Relaxed crystal structures

YNb2Al4 (I4/mmm), relaxed in r2SCAN:
{"group": "I4/mmm", "cell": {"a": 6.885, "c": 5.473}, "sites": [["Y", "2a", 0, 0, 0], ["Nb", "4d", 0, 0.5, 0.25], ["Al", "8h", 0.3061, 0.3061, 0]]}

Li4YAs2 (R-3m), relaxed in r2SCAN:
{"group": "R-3m", "cell": {"a": 4.218, "c": 23.043}, "sites": [["Li", "6c", 0, 0, 0.1403], ["Li", "6c", 0, 0, 0.4279], ["Y", "3a", 0, 0, 0], ["As", "6c", 0, 0, 0.2551]]}

Li4YAs2 (R-3m), relaxed in PBEsol:
{"group": "R-3m", "cell": {"a": 4.189, "c": 22.769}, "sites": [["Li", "6c", 0, 0, 0.14], ["Li", "6c", 0, 0, 0.4278], ["Y", "3a", 0, 0, 0], ["As", "6c", 0, 0, 0.2556]]}

YPt2Zn4 (P42/mnm), relaxed in r2SCAN:
{"group": "P4_2/mnm", "cell": {"a": 7.424, "c": 4.248}, "sites": [["Y", "2a", 0, 0, 0], ["Pt", "4f", 0.2848, 0.2848, 0], ["Zn", "8i", 0.1454, 0.5992, 0]]}

YPt2Zn4 (I4/mmm), relaxed in r2SCAN:
{"group": "I4/mmm", "cell": {"a": 6.446, "c": 5.384}, "sites": [["Y", "2a", 0, 0, 0], ["Pt", "4d", 0, 0.5, 0.25], ["Zn", "8h", 0.3109, 0.3109, 0]]}

YCu4Zn2 (I4/mmm), relaxed in r2SCAN:
{"group": "I4/mmm", "cell": {"a": 6.393, "c": 4.945}, "sites": [["Y", "2a", 0, 0, 0], ["Cu", "8h", 0.3104, 0.3104, 0], ["Zn", "4d", 0, 0.5, 0.25]]}

YAg4Zn2 (I4/mmm), relaxed in r2SCAN:
{"group": "I4/mmm", "cell": {"a": 6.945, "c": 5.246}, "sites": [["Y", "2a", 0, 0, 0], ["Ag", "8h", 0.3032, 0.3032, 0], ["Zn", "4d", 0, 0.5, 0.25]]}
